Relaxed structures from a DFT study of the etch step (*Ge)2(*SiH)GeH + H2O(g) → (*Ge)(*SiH)GeH(OH) + *GeH (H2O breaking the Ge-Ge back bond) on Si0.5Ge0.5(100)-(2×1), with one H on each dimer atom

They can include metastable forms and reference structures, such as a clean host or a free molecule. Learned potentials proposed many of the starting structures, and made any amorphous part.

A slab (Ge28H26OSi28), relaxed in r2SCAN+rVV10 with the first 32 atoms held:
83
Lattice="11.0667 0 0 0 11.0667 0 0 0 25" pbc="T T F"
H 3.598 0.842 6.015
H 9.121 0.841 6.005
H 4.704 1.916 6.021
H 10.257 1.954 6.036
H 0.807 3.582 6.037
H 6.372 3.599 6.016
H 1.93 4.685 6.029
H 7.483 4.721 6.046
H 9.133 6.326 6.044
H 3.584 6.371 6
H 4.724 7.489 6.036
H 10.237 7.505 6.044
H 0.831 9.102 6.049
H 6.342 9.119 6.042
H 1.928 10.234 6.016
H 7.467 10.225 6.018
Ge 2.767 0 6.959
Ge 8.3 0 6.959
Si 0 2.767 6.959
Ge 5.533 2.767 6.959
Ge 2.767 5.533 6.959
Si 8.3 5.533 6.959
Si 0 8.3 6.959
Si 5.533 8.3 6.959
Si 1.383 1.383 8.343
Ge 6.917 1.383 8.343
Si 4.15 4.15 8.343
Ge 9.683 4.15 8.343
Si 1.383 6.917 8.343
Si 6.917 6.917 8.343
Ge 4.15 9.683 8.343
Ge 9.683 9.683 8.343
Si 2.725 2.806 9.675
Si 0.05 5.513 9.702
Ge 5.534 5.533 9.721
Ge 2.754 8.278 9.741
Si 8.258 8.304 9.688
Si 5.549 11.047 9.714
Ge 11.063 0.046 9.76
Ge 8.332 2.741 9.787
Ge 4.121 1.387 10.986
Ge 9.665 6.9 10.985
Si 1.367 4.127 11.134
Si 6.931 4.16 11.06
Si 1.395 9.701 11.054
Si 9.711 1.396 11.23
Ge 4.164 6.92 11.22
Ge 6.909 9.671 11.17
Ge 5.546 2.764 12.371
Si 8.28 5.542 12.353
Ge 11.05 8.327 12.362
Si 2.77 11.057 12.351
Si 0.033 2.764 12.577
Ge 2.733 5.489 12.611
Si 5.538 8.31 12.637
Ge 8.336 11.064 12.646
Si 1.461 1.291 13.815
Ge 9.626 4.233 13.849
Si 6.985 6.835 13.837
Si 4.085 9.781 13.835
Ge 4.229 4.073 13.941
Ge 1.288 6.983 13.918
Si 9.778 9.61 13.914
Ge 6.833 1.435 13.958
Si 4.992 0.456 15.121
Ge 3.258 2.178 15.143
Si 6.064 5.077 15.111
Si 10.532 6.039 15.127
Ge 8.807 7.767 15.103
Ge 2.276 8.867 15.116
Si 0.525 10.582 15.053
Ge 7.775 3.327 15.171
H 5.316 0.033 16.514
H 5.714 5.5 16.5
H 10.865 5.651 16.529
H 8.38 8.121 16.545
H 0.193 10.996 16.456
O 8.246 0.086 16.594
H 2.821 2.524 16.575
H 8.193 3.014 16.615
H 2.665 8.534 16.565
H 9.189 0.19 16.762
H 8.077 10.223 16.786

A slab (Ge28H26OSi28), relaxed in r2SCAN+rVV10 with the first 32 atoms held:
83
Lattice="11.0667 0 0 0 11.0667 0 0 0 25" pbc="T T F"
H 3.598 0.842 6.015
H 9.121 0.841 6.005
H 4.704 1.916 6.021
H 10.257 1.954 6.036
H 0.807 3.582 6.037
H 6.372 3.599 6.016
H 1.93 4.685 6.029
H 7.483 4.721 6.046
H 9.133 6.326 6.044
H 3.584 6.371 6
H 4.724 7.489 6.036
H 10.237 7.505 6.044
H 0.831 9.102 6.049
H 6.342 9.119 6.042
H 1.928 10.234 6.016
H 7.467 10.225 6.018
Ge 2.767 0 6.959
Ge 8.3 0 6.959
Si 0 2.767 6.959
Ge 5.533 2.767 6.959
Ge 2.767 5.533 6.959
Si 8.3 5.533 6.959
Si 0 8.3 6.959
Si 5.533 8.3 6.959
Si 1.383 1.383 8.343
Ge 6.917 1.383 8.343
Si 4.15 4.15 8.343
Ge 9.683 4.15 8.343
Si 1.383 6.917 8.343
Si 6.917 6.917 8.343
Ge 4.15 9.683 8.343
Ge 9.683 9.683 8.343
Si 2.725 2.806 9.675
Si 0.05 5.513 9.702
Ge 5.534 5.533 9.721
Ge 2.754 8.278 9.741
Si 8.258 8.304 9.688
Si 5.55 11.047 9.714
Ge 11.063 0.046 9.76
Ge 8.332 2.741 9.786
Ge 4.122 1.387 10.986
Ge 9.665 6.9 10.984
Si 1.367 4.127 11.134
Si 6.931 4.16 11.061
Si 1.395 9.702 11.054
Si 9.711 1.395 11.23
Ge 4.164 6.92 11.22
Ge 6.909 9.671 11.171
Ge 5.546 2.764 12.371
Si 8.28 5.541 12.353
Ge 11.051 8.327 12.361
Si 2.77 11.057 12.351
Si 0.033 2.764 12.577
Ge 2.733 5.489 12.612
Si 5.538 8.309 12.638
Ge 8.336 11.064 12.646
Si 1.463 1.292 13.814
Ge 9.625 4.233 13.85
Si 6.985 6.835 13.838
Si 4.085 9.781 13.835
Ge 4.229 4.073 13.941
Ge 1.288 6.984 13.918
Si 9.78 9.612 13.913
Ge 6.832 1.434 13.959
Si 4.992 0.456 15.122
Ge 3.259 2.178 15.143
Si 6.064 5.077 15.112
Si 10.532 6.04 15.126
Ge 8.808 7.768 15.101
Ge 2.275 8.868 15.116
Si 0.526 10.584 15.053
Ge 7.775 3.325 15.172
H 5.313 0.036 16.515
H 5.715 5.501 16.5
H 10.865 5.652 16.528
H 8.382 8.126 16.544
H 0.193 11.001 16.455
O 8.261 0.075 16.589
H 2.82 2.525 16.575
H 8.196 3.009 16.614
H 2.665 8.534 16.566
H 9.198 0.257 16.721
H 8.184 10.195 16.749

A slab (Ge28H26OSi28), relaxed in r2SCAN+rVV10 with the first 32 atoms held:
83
Lattice="11.0667 0 0 0 11.0667 0 0 0 25" pbc="T T F"
H 3.598 0.842 6.015
H 9.121 0.841 6.005
H 4.704 1.916 6.021
H 10.257 1.954 6.036
H 0.807 3.582 6.037
H 6.372 3.599 6.016
H 1.93 4.685 6.029
H 7.483 4.721 6.046
H 9.133 6.326 6.044
H 3.584 6.371 6
H 4.724 7.489 6.036
H 10.237 7.505 6.044
H 0.831 9.102 6.049
H 6.342 9.119 6.042
H 1.928 10.234 6.016
H 7.467 10.225 6.018
Ge 2.767 0 6.959
Ge 8.3 0 6.959
Si 0 2.767 6.959
Ge 5.533 2.767 6.959
Ge 2.767 5.533 6.959
Si 8.3 5.533 6.959
Si 0 8.3 6.959
Si 5.533 8.3 6.959
Si 1.383 1.383 8.343
Ge 6.917 1.383 8.343
Si 4.15 4.15 8.343
Ge 9.683 4.15 8.343
Si 1.383 6.917 8.343
Si 6.917 6.917 8.343
Ge 4.15 9.683 8.343
Ge 9.683 9.683 8.343
Si 2.723 2.807 9.675
Si 0.05 5.512 9.703
Ge 5.534 5.533 9.72
Ge 2.754 8.278 9.741
Si 8.259 8.302 9.688
Si 5.549 11.046 9.714
Ge 11.065 0.047 9.76
Ge 8.334 2.741 9.787
Ge 4.117 1.383 10.983
Ge 9.662 6.896 10.986
Si 1.362 4.123 11.137
Si 6.938 4.166 11.06
Si 1.396 9.703 11.054
Si 9.719 1.403 11.231
Ge 4.163 6.919 11.219
Ge 6.907 9.667 11.168
Ge 5.539 2.774 12.358
Si 8.286 5.537 12.365
Ge 11.052 8.323 12.356
Si 2.767 11.058 12.357
Si 0.032 2.769 12.595
Ge 2.725 5.491 12.608
Si 5.54 8.303 12.638
Ge 8.342 11.063 12.631
Si 1.458 1.289 13.828
Si 6.99 6.838 13.841
Si 4.085 9.773 13.831
Ge 6.835 1.445 13.929
Ge 4.23 4.082 13.934
Ge 9.632 4.236 13.877
Ge 1.279 6.98 13.921
Si 9.776 9.605 13.904
Si 5.009 0.449 15.102
Ge 3.28 2.171 15.125
Si 6.062 5.078 15.11
Si 10.522 6.054 15.144
Ge 8.798 7.784 15.118
Ge 2.275 8.861 15.114
Si 0.52 10.571 15.053
Ge 7.772 3.327 15.172
H 5.35 0.043 16.497
O 11.005 2.84 16.538
H 5.704 5.492 16.499
H 10.871 5.694 16.547
H 8.37 8.166 16.544
H 0.174 10.962 16.459
H 2.879 2.512 16.578
H 8.145 2.978 16.618
H 2.664 8.53 16.565
H 10.925 1.891 16.686
H 0.861 3.026 16.743

A slab (Ge28H26OSi28), relaxed in r2SCAN+rVV10 with the first 32 atoms held:
83
Lattice="11.0667 0 0 0 11.0667 0 0 0 25" pbc="T T F"
H 3.598 0.842 6.015
H 9.121 0.841 6.005
H 4.704 1.916 6.021
H 10.257 1.954 6.036
H 0.807 3.582 6.037
H 6.372 3.599 6.016
H 1.93 4.685 6.029
H 7.483 4.721 6.046
H 9.133 6.326 6.044
H 3.584 6.371 6
H 4.724 7.489 6.036
H 10.237 7.505 6.044
H 0.831 9.102 6.049
H 6.342 9.119 6.042
H 1.928 10.234 6.016
H 7.467 10.225 6.018
Ge 2.767 0 6.959
Ge 8.3 0 6.959
Si 0 2.767 6.959
Ge 5.533 2.767 6.959
Ge 2.767 5.533 6.959
Si 8.3 5.533 6.959
Si 0 8.3 6.959
Si 5.533 8.3 6.959
Si 1.383 1.383 8.343
Ge 6.917 1.383 8.343
Si 4.15 4.15 8.343
Ge 9.683 4.15 8.343
Si 1.383 6.917 8.343
Si 6.917 6.917 8.343
Ge 4.15 9.683 8.343
Ge 9.683 9.683 8.343
Si 2.755 2.794 9.661
Si 0.04 5.519 9.694
Ge 5.532 5.529 9.722
Ge 2.754 8.277 9.74
Si 8.252 8.315 9.701
Si 5.552 11.05 9.724
Ge 11.054 0.046 9.759
Ge 8.33 2.737 9.787
Ge 4.139 1.389 11.013
Ge 9.646 6.893 10.995
Si 1.383 9.697 11.045
Si 1.401 4.134 11.068
Si 6.922 4.147 11.064
Si 9.713 1.405 11.237
Ge 4.169 6.923 11.218
Ge 6.911 9.696 11.205
Si 2.765 11.039 12.341
Ge 5.545 2.791 12.425
Si 8.267 5.511 12.364
Ge 11.029 8.332 12.358
Si 0.112 2.769 12.492
Ge 2.695 5.507 12.579
Si 5.547 8.295 12.649
Ge 8.336 0.042 12.711
Ge 9.756 4.241 13.741
Si 1.445 1.269 13.791
Si 4.047 9.734 13.821
Ge 4.143 4.09 13.933
Si 6.987 6.804 13.86
Ge 1.253 6.98 13.912
Si 9.763 9.594 13.933
Ge 6.783 1.467 14.066
H 8.902 3.223 14.493
Si 4.915 0.408 15.103
Ge 3.211 2.163 15.133
Si 10.529 6.01 15.14
Ge 8.803 7.743 15.135
Ge 2.239 8.854 15.112
Si 0.499 10.585 15.065
Si 5.844 5.212 15.177
Ge 6.975 3.181 15.89
H 5.314 5.838 16.427
H 10.902 5.599 16.521
H 0.175 11.014 16.457
H 5.233 11.064 16.503
H 2.771 2.509 16.565
H 8.38 8.106 16.567
H 2.649 8.513 16.554
O 8.529 3.447 16.773
H 6.049 2.614 17.003
H 8.415 3.178 17.69

A slab (Ge28H26OSi28), relaxed in r2SCAN+rVV10 with the first 32 atoms held:
83
Lattice="11.0667 0 0 0 11.0667 0 0 0 25" pbc="T T F"
H 3.598 0.842 6.015
H 9.121 0.841 6.005
H 4.704 1.916 6.021
H 10.257 1.954 6.036
H 0.807 3.582 6.037
H 6.372 3.599 6.016
H 1.93 4.685 6.029
H 7.483 4.721 6.046
H 9.133 6.326 6.044
H 3.584 6.371 6
H 4.724 7.489 6.036
H 10.237 7.505 6.044
H 0.831 9.102 6.049
H 6.342 9.119 6.042
H 1.928 10.234 6.016
H 7.467 10.225 6.018
Ge 2.767 0 6.959
Ge 8.3 0 6.959
Si 0 2.767 6.959
Ge 5.533 2.767 6.959
Ge 2.767 5.533 6.959
Si 8.3 5.533 6.959
Si 0 8.3 6.959
Si 5.533 8.3 6.959
Si 1.383 1.383 8.343
Ge 6.917 1.383 8.343
Si 4.15 4.15 8.343
Ge 9.683 4.15 8.343
Si 1.383 6.917 8.343
Si 6.917 6.917 8.343
Ge 4.15 9.683 8.343
Ge 9.683 9.683 8.343
Si 2.712 2.811 9.687
Si 0.047 5.51 9.713
Ge 5.54 5.534 9.722
Ge 2.756 8.279 9.739
Si 8.27 8.273 9.676
Si 5.543 11.056 9.706
Ge 11.064 0.058 9.758
Ge 8.336 2.744 9.788
Ge 4.125 1.404 10.992
Ge 9.661 6.88 11.017
Si 1.403 9.718 11.041
Si 6.953 4.177 11.066
Ge 6.898 9.631 11.102
Si 9.71 1.402 11.237
Si 1.339 4.123 11.169
Ge 4.163 6.913 11.218
Ge 0.005 8.332 12.341
Si 2.764 0.012 12.353
Ge 5.567 2.789 12.366
Si 8.266 5.536 12.423
Ge 8.339 10.98 12.541
Ge 2.744 5.479 12.618
Si 5.528 8.335 12.611
Si 11.056 2.77 12.652
Si 1.47 1.304 13.841
Ge 6.813 1.3 13.806
Si 6.977 6.911 13.841
Si 4.081 9.799 13.825
Ge 1.333 7.023 13.894
Si 9.799 9.622 13.878
Ge 4.26 4.072 13.957
Ge 9.605 4.279 13.992
H 7.788 2.176 14.581
Si 5.021 0.444 15.111
Si 10.59 6.138 15.12
Ge 8.82 7.83 15.111
Ge 2.281 8.898 15.111
Si 0.515 10.601 15.065
Ge 3.293 2.174 15.158
Si 5.925 5.292 15.178
Ge 7.927 4.102 15.869
H 5.358 5.884 16.428
H 5.404 0.013 16.484
H 10.952 5.785 16.524
H 8.402 8.214 16.538
H 0.152 10.994 16.459
H 2.876 2.517 16.596
H 2.678 8.541 16.552
O 7.619 2.583 16.8
H 8.555 5.013 16.961
H 7.922 2.714 17.705

A slab (Ge28H26OSi28), relaxed in r2SCAN+rVV10 with the first 32 atoms held:
83
Lattice="11.0667 0 0 0 11.0667 0 0 0 25" pbc="T T F"
H 3.598 0.842 6.015
H 9.121 0.841 6.006
H 4.704 1.916 6.021
H 10.257 1.954 6.036
H 0.807 3.582 6.037
H 6.372 3.599 6.017
H 1.93 4.685 6.029
H 7.483 4.721 6.046
H 9.133 6.326 6.044
H 3.584 6.371 6
H 4.724 7.488 6.036
H 10.237 7.505 6.044
H 0.831 9.102 6.049
H 6.342 9.119 6.042
H 1.928 10.234 6.017
H 7.467 10.225 6.018
Ge 2.767 0 6.959
Ge 8.3 0 6.959
Si 0 2.767 6.959
Ge 5.533 2.767 6.959
Ge 2.767 5.533 6.959
Si 8.3 5.533 6.959
Si 0 8.3 6.959
Si 5.533 8.3 6.959
Si 1.383 1.383 8.343
Ge 6.917 1.383 8.343
Si 4.15 4.15 8.343
Ge 9.683 4.15 8.343
Si 1.383 6.917 8.343
Si 6.917 6.917 8.343
Ge 4.15 9.683 8.343
Ge 9.683 9.683 8.343
Si 2.755 2.793 9.661
Si 0.04 5.519 9.694
Ge 5.532 5.529 9.721
Ge 2.754 8.277 9.74
Si 8.252 8.315 9.703
Si 5.552 11.05 9.725
Ge 11.053 0.046 9.759
Ge 8.33 2.738 9.787
Ge 4.14 1.39 11.015
Ge 9.645 6.892 10.996
Si 1.383 9.698 11.043
Si 1.403 4.135 11.067
Si 6.918 4.144 11.063
Si 9.71 1.403 11.236
Ge 4.17 6.923 11.218
Ge 6.911 9.696 11.207
Si 2.765 11.039 12.34
Ge 5.546 2.789 12.43
Si 8.255 5.515 12.363
Ge 11.028 8.335 12.357
Si 0.117 2.762 12.488
Ge 2.703 5.502 12.58
Si 5.546 8.294 12.65
Ge 8.33 0.047 12.714
Ge 9.766 4.253 13.721
Si 1.449 1.268 13.792
Si 4.048 9.737 13.819
Ge 4.151 4.091 13.94
Si 6.981 6.803 13.867
Ge 1.271 6.992 13.905
Si 9.764 9.601 13.93
Ge 6.787 1.476 14.075
H 8.922 3.249 14.52
Si 4.92 0.406 15.102
Ge 3.215 2.162 15.135
Si 10.534 6.036 15.118
Ge 8.797 7.755 15.131
Ge 2.243 8.862 15.117
Si 0.499 10.587 15.068
Si 5.849 5.212 15.195
Ge 6.948 3.164 15.939
H 5.299 5.855 16.426
H 9.159 3.641 16.493
H 10.88 5.591 16.5
H 0.172 11.019 16.458
H 5.233 11.058 16.5
H 2.771 2.505 16.565
H 8.388 8.106 16.568
H 2.651 8.512 16.555
H 5.966 2.596 16.987
O 8.398 3.304 16.976
